Relaxed structures: Pnma Ni2Si(001) on Fm-3m Cu(100)

2 cells of Ni2Si(001) on 6 of Cu(100), with [100] along [011]; the film is strained by +2.8% and +2.4% in the plane and −1.7% along its normal. The learned potential PET-MAD placed the film on the substrate, for up to three pairs of terminations. DFT then relaxed up to 6 Å on each side of the interface, with the rest of the substrate held and the rest of the film rigid, and the same atoms of each slab alone.

The interface (42 Cu, 32 Ni and 16 Si atoms), relaxed in r2SCAN+rVV10:
90
Lattice="5.0479 0 0 0 7.5718 0 0 0 38.4" pbc="T T F"
Cu 0 2.523 6.847
Cu 2.524 2.523 6.847
Cu 0 5.047 6.847
Cu 2.524 5.047 6.847
Cu 0 7.57 6.847
Cu 2.524 7.57 6.847
Cu 1.261 1.261 8.565
Cu 3.785 1.261 8.565
Cu 1.261 3.784 8.565
Cu 3.785 3.784 8.565
Cu 1.261 6.308 8.565
Cu 3.785 6.308 8.565
Cu 0.001 0.001 10.343
Cu 2.525 0.001 10.343
Cu 0.001 2.525 10.343
Cu 2.525 2.525 10.343
Cu 0.001 5.049 10.343
Cu 2.525 5.049 10.343
Cu 1.262 1.262 12.097
Cu 3.786 1.262 12.097
Cu 1.262 3.786 12.097
Cu 3.786 3.786 12.097
Cu 1.262 6.31 12.097
Cu 3.786 6.31 12.097
Cu 0.002 0.024 13.868
Cu 2.519 0.026 13.864
Cu 0 2.524 13.878
Cu 2.513 2.524 13.879
Cu 0.002 5.023 13.868
Cu 2.519 5.021 13.864
Cu 1.276 6.309 15.578
Cu 3.775 6.309 15.551
Cu 1.259 1.293 15.701
Cu 3.771 1.3 15.67
Cu 3.771 3.748 15.671
Cu 1.259 3.754 15.701
Cu 5.029 5.114 17.303
Cu 5.029 7.506 17.3
Cu 2.548 5.11 17.381
Cu 2.549 7.507 17.38
Cu 2.487 2.522 17.569
Cu 4.984 2.523 17.625
Ni 1.2 0.915 19.052
Ni 1.2 4.128 19.052
Si 3.889 0.713 19.22
Si 3.889 4.33 19.22
Ni 2.648 6.308 19.797
Ni 2.727 2.521 20.075
Ni 0.115 6.306 20.303
Ni 0.106 2.521 20.563
Si 1.4 0.588 21.195
Si 1.4 4.453 21.195
Ni 3.73 0.59 21.486
Ni 3.73 4.452 21.486
Ni 2.048 6.306 22.318
Ni 1.961 2.521 22.363
Si 4.366 6.308 22.631
Si 4.236 2.521 22.681
Ni 0.499 0.626 23.323
Ni 0.5 4.42 23.323
Ni 3.031 0.628 23.943
Ni 3.03 4.411 23.943
Si 1.762 2.514 24.57
Si 1.762 6.3 24.57
Ni 4.517 2.533 24.926
Ni 4.517 6.319 24.926
Ni 1.169 0.636 25.757
Ni 1.169 4.422 25.757
Si 3.922 0.655 26.113
Si 3.922 4.441 26.113
Ni 2.651 2.542 26.744
Ni 2.651 6.327 26.744
Ni 0.128 2.541 27.337
Ni 0.128 6.327 27.337
Si 1.363 0.65 28.037
Si 1.363 4.435 28.037
Ni 3.698 0.65 28.348
Ni 3.698 4.436 28.348
Ni 1.978 2.543 29.157
Ni 1.978 6.328 29.157
Si 4.325 2.543 29.485
Si 4.325 6.329 29.485
Ni 0.539 0.65 30.326
Ni 0.539 4.435 30.326
Ni 3.003 0.65 30.732
Ni 3.003 4.436 30.732
Si 1.762 2.543 31.415
Si 1.762 6.329 31.415
Ni 4.434 2.541 31.622
Ni 4.434 6.327 31.622

The strained slab of Pnma Ni2Si(001) alone (32 Ni and 16 Si atoms), relaxed in r2SCAN+rVV10:
48
Lattice="5.0479 0 0 0 7.5718 0 0 0 25.6" pbc="T T F"
Ni 1.152 0.629 6.519
Ni 1.147 4.422 6.519
Si 3.851 0.633 6.76
Si 3.858 4.423 6.759
Ni 2.606 2.53 7.39
Ni 2.607 6.311 7.392
Ni 0.027 2.528 7.838
Ni 0.028 6.313 7.844
Si 1.339 0.639 8.659
Si 1.341 4.421 8.656
Ni 3.664 0.639 9.011
Ni 3.661 4.422 9.009
Ni 1.969 2.531 9.794
Ni 1.962 6.316 9.792
Si 4.287 2.53 10.13
Si 4.281 6.317 10.132
Ni 0.473 0.643 10.794
Ni 0.474 4.427 10.79
Ni 2.996 0.622 11.431
Ni 2.997 4.411 11.433
Si 1.737 2.514 12.042
Si 1.737 6.3 12.042
Ni 4.492 2.533 12.399
Ni 4.492 6.319 12.399
Ni 1.144 0.635 13.23
Ni 1.144 4.421 13.23
Si 3.897 0.655 13.585
Si 3.897 4.441 13.585
Ni 2.626 2.541 14.216
Ni 2.626 6.327 14.216
Ni 0.103 2.54 14.809
Ni 0.103 6.326 14.809
Si 1.338 0.649 15.509
Si 1.338 4.435 15.509
Ni 3.672 0.649 15.82
Ni 3.672 4.435 15.82
Ni 1.952 2.542 16.629
Ni 1.952 6.328 16.629
Si 4.3 2.543 16.957
Si 4.3 6.329 16.957
Ni 0.514 0.649 17.798
Ni 0.514 4.435 17.798
Ni 2.978 0.65 18.204
Ni 2.978 4.436 18.204
Si 1.737 2.542 18.888
Si 1.737 6.328 18.888
Ni 4.408 2.541 19.094
Ni 4.408 6.327 19.094

The interface (42 Cu, 32 Ni and 16 Si atoms), relaxed in r2SCAN+rVV10:
90
Lattice="5.0479 0 0 0 7.5718 0 0 0 38.4" pbc="T T F"
Cu 0 2.523 6.823
Cu 2.524 2.523 6.823
Cu 0 5.047 6.823
Cu 2.524 5.047 6.823
Cu 0 7.57 6.823
Cu 2.524 7.57 6.823
Cu 1.261 1.261 8.541
Cu 3.785 1.261 8.541
Cu 1.261 3.784 8.541
Cu 3.785 3.784 8.541
Cu 1.261 6.308 8.541
Cu 3.785 6.308 8.541
Cu 0.001 0.001 10.319
Cu 2.525 0.001 10.319
Cu 0.001 2.525 10.319
Cu 2.525 2.525 10.319
Cu 0.001 5.049 10.319
Cu 2.525 5.049 10.319
Cu 1.262 1.262 12.072
Cu 3.786 1.262 12.072
Cu 1.262 3.786 12.072
Cu 3.786 3.786 12.072
Cu 1.262 6.31 12.072
Cu 3.786 6.31 12.072
Cu 2.525 2.547 13.845
Cu 5.044 2.553 13.846
Cu 2.524 7.548 13.844
Cu 5.044 7.542 13.845
Cu 0.003 5.048 13.86
Cu 2.524 5.048 13.853
Cu 1.255 1.261 15.533
Cu 3.782 1.261 15.544
Cu 1.27 3.83 15.667
Cu 3.779 3.833 15.663
Cu 1.27 6.266 15.669
Cu 3.78 6.263 15.665
Cu 0.007 0.039 17.295
Cu 2.498 0.068 17.325
Cu 0.007 2.485 17.291
Cu 2.498 2.457 17.322
Cu 0.039 5.047 17.65
Cu 2.516 5.046 17.644
Si 3.769 3.338 19.024
Si 3.768 6.751 19.024
Ni 1.244 3.228 19.278
Ni 1.245 6.861 19.278
Ni 3.004 1.258 19.843
Ni 2.895 5.044 20.191
Si 0.776 1.258 20.404
Si 0.565 5.044 20.422
Ni 4.506 3.09 21.112
Ni 4.506 6.998 21.112
Ni 1.984 3.137 21.712
Ni 1.984 6.95 21.712
Si 3.251 1.258 22.227
Si 3.264 5.043 22.39
Ni 0.496 1.258 22.661
Ni 0.496 5.044 22.671
Ni 3.803 3.119 23.523
Ni 3.803 6.968 23.523
Si 1.037 3.146 23.855
Si 1.037 6.942 23.855
Ni 2.314 1.259 24.488
Ni 2.314 5.045 24.488
Ni 4.84 1.258 25.12
Ni 4.84 5.044 25.12
Si 3.565 3.145 25.752
Si 3.565 6.931 25.752
Ni 1.272 3.163 26.108
Ni 1.272 6.949 26.108
Ni 2.965 1.257 26.928
Ni 2.965 5.043 26.928
Si 0.679 1.267 27.266
Si 0.679 5.053 27.266
Ni 4.418 3.155 27.924
Ni 4.418 6.941 27.924
Ni 1.899 3.155 28.567
Ni 1.899 6.941 28.567
Si 3.21 1.264 29.168
Si 3.21 5.049 29.168
Ni 0.416 1.261 29.449
Ni 0.416 5.047 29.449
Ni 3.731 3.156 30.408
Ni 3.731 6.942 30.408
Si 0.96 3.157 30.91
Si 0.96 6.943 30.91
Ni 2.25 1.263 31.176
Ni 2.25 5.049 31.176
Ni 4.751 1.264 31.656
Ni 4.751 5.05 31.656

The strained slab of Pnma Ni2Si(001) alone (32 Ni and 16 Si atoms), relaxed in r2SCAN+rVV10:
48
Lattice="5.0479 0 0 0 7.5718 0 0 0 25.92" pbc="T T F"
Si 3.628 3.148 6.62
Si 3.628 6.934 6.62
Ni 1.245 3.148 6.937
Ni 1.245 6.934 6.937
Ni 2.9 1.255 7.675
Ni 2.9 5.041 7.675
Si 0.6 1.255 7.976
Si 0.6 5.041 7.976
Ni 4.475 3.148 8.717
Ni 4.475 6.934 8.717
Ni 1.974 3.148 9.332
Ni 1.974 6.934 9.332
Si 3.248 1.255 9.925
Si 3.248 5.041 9.925
Ni 0.498 1.255 10.255
Ni 0.498 5.041 10.255
Ni 3.813 3.148 11.137
Ni 3.813 6.934 11.137
Si 1.038 3.149 11.464
Si 1.038 6.935 11.464
Ni 2.328 1.257 12.094
Ni 2.328 5.043 12.094
Ni 4.854 1.256 12.726
Ni 4.854 5.041 12.726
Si 3.579 3.143 13.358
Si 3.579 6.928 13.358
Ni 1.286 3.161 13.714
Ni 1.286 6.947 13.714
Ni 2.979 1.254 14.534
Ni 2.979 5.04 14.534
Si 0.693 1.265 14.872
Si 0.693 5.051 14.872
Ni 4.432 3.152 15.531
Ni 4.432 6.938 15.531
Ni 1.913 3.153 16.174
Ni 1.913 6.939 16.174
Si 3.224 1.261 16.774
Si 3.224 5.047 16.774
Ni 0.43 1.259 17.055
Ni 0.43 5.045 17.055
Ni 3.745 3.154 18.015
Ni 3.745 6.94 18.015
Si 0.974 3.154 18.516
Si 0.974 6.94 18.516
Ni 2.264 1.261 18.782
Ni 2.264 5.047 18.782
Ni 4.765 1.262 19.263
Ni 4.765 5.048 19.263

The interface (42 Cu, 32 Ni and 16 Si atoms), relaxed in r2SCAN+rVV10:
90
Lattice="5.0479 0 0 0 7.5718 0 0 0 38.4" pbc="T T F"
Cu 0 2.523 6.764
Cu 2.524 2.523 6.764
Cu 0 5.047 6.764
Cu 2.524 5.047 6.764
Cu 0 7.57 6.764
Cu 2.524 7.57 6.764
Cu 1.261 1.261 8.482
Cu 3.785 1.261 8.482
Cu 1.261 3.784 8.482
Cu 3.785 3.784 8.482
Cu 1.261 6.308 8.482
Cu 3.785 6.308 8.482
Cu 0.001 0.001 10.26
Cu 2.525 0.001 10.26
Cu 0.001 2.525 10.26
Cu 2.525 2.525 10.26
Cu 0.001 5.049 10.26
Cu 2.525 5.049 10.26
Cu 1.262 1.262 12.014
Cu 3.786 1.262 12.014
Cu 1.262 3.786 12.014
Cu 3.786 3.786 12.014
Cu 1.262 6.31 12.014
Cu 3.786 6.31 12.014
Cu 2.527 0.009 13.79
Cu 5.047 0.012 13.778
Cu 2.524 2.524 13.8
Cu 5.03 2.524 13.799
Cu 2.526 5.04 13.79
Cu 5.047 5.037 13.778
Cu 1.267 6.311 15.517
Cu 3.82 6.31 15.54
Cu 1.246 1.277 15.574
Cu 3.766 1.255 15.593
Cu 1.244 3.772 15.573
Cu 3.764 3.793 15.592
Cu 4.959 2.526 17.324
Cu 2.503 5.1 17.271
Cu 2.506 7.518 17.272
Cu 2.433 2.524 17.445
Cu 0.087 5.073 17.354
Cu 0.089 7.55 17.355
Ni 3.676 0.894 19.026
Ni 3.675 4.16 19.027
Si 4.577 6.312 19.342
Si 0.026 2.527 19.61
Ni 2.141 6.312 19.609
Ni 2.153 2.526 19.923
Ni 0.478 0.523 20.627
Ni 0.478 4.531 20.627
Si 2.691 0.566 21.008
Si 2.69 4.487 21.008
Ni 4.004 2.527 21.645
Ni 4.019 6.313 21.65
Ni 1.517 6.313 22.228
Ni 1.466 2.527 22.29
Si 0.207 0.633 22.869
Si 0.207 4.419 22.869
Ni 2.984 0.629 23.228
Ni 2.984 4.426 23.228
Ni 4.693 2.525 24.075
Ni 4.713 6.311 24.069
Si 2.418 2.527 24.409
Si 2.418 6.313 24.409
Ni 1.147 0.628 25.039
Ni 1.147 4.414 25.039
Ni 3.669 0.631 25.674
Ni 3.669 4.417 25.674
Si 4.94 2.529 26.305
Si 4.94 6.315 26.305
Ni 2.188 2.51 26.66
Ni 2.188 6.295 26.66
Ni 0.489 0.63 27.476
Ni 0.489 4.416 27.476
Si 2.771 0.622 27.871
Si 2.771 4.408 27.871
Ni 4.055 2.519 28.469
Ni 4.055 6.305 28.469
Ni 1.538 2.518 29.057
Ni 1.538 6.304 29.057
Si 0.212 0.627 29.698
Si 0.212 4.413 29.698
Ni 3.06 0.626 30.146
Ni 3.06 4.412 30.146
Ni 4.682 2.52 30.912
Ni 4.682 6.306 30.912
Si 2.333 2.521 31.282
Si 2.333 6.307 31.282
Ni 1.149 0.628 31.689
Ni 1.149 4.414 31.689

The strained slab of Pnma Ni2Si(001) alone (32 Ni and 16 Si atoms), relaxed in r2SCAN+rVV10:
48
Lattice="5.0479 0 0 0 7.5718 0 0 0 25.92" pbc="T T F"
Ni 3.611 0.639 6.621
Ni 3.611 4.421 6.621
Si 4.807 2.53 7.02
Si 4.802 6.316 7.019
Ni 2.088 2.529 7.412
Ni 2.088 6.315 7.411
Ni 0.465 0.636 8.188
Ni 0.465 4.423 8.188
Si 2.677 0.635 8.61
Si 2.677 4.422 8.61
Ni 4.005 2.528 9.246
Ni 4.005 6.315 9.246
Ni 1.47 2.529 9.857
Ni 1.47 6.315 9.857
Si 0.175 0.635 10.448
Si 0.175 4.421 10.448
Ni 2.954 0.636 10.831
Ni 2.954 4.422 10.831
Ni 4.671 2.527 11.674
Ni 4.671 6.313 11.674
Si 2.382 2.529 12.008
Si 2.382 6.315 12.008
Ni 1.11 0.629 12.639
Ni 1.11 4.415 12.639
Ni 3.632 0.632 13.274
Ni 3.632 4.418 13.274
Si 4.903 2.531 13.905
Si 4.903 6.317 13.905
Ni 2.151 2.511 14.26
Ni 2.151 6.297 14.26
Ni 0.452 0.632 15.076
Ni 0.452 4.418 15.076
Si 2.734 0.624 15.471
Si 2.734 4.41 15.471
Ni 4.018 2.52 16.069
Ni 4.018 6.306 16.069
Ni 1.501 2.52 16.657
Ni 1.501 6.305 16.657
Si 0.175 0.629 17.297
Si 0.175 4.415 17.297
Ni 3.023 0.628 17.746
Ni 3.023 4.414 17.746
Ni 4.646 2.522 18.512
Ni 4.646 6.308 18.512
Si 2.296 2.523 18.882
Si 2.296 6.309 18.882
Ni 1.113 0.63 19.289
Ni 1.113 4.416 19.289
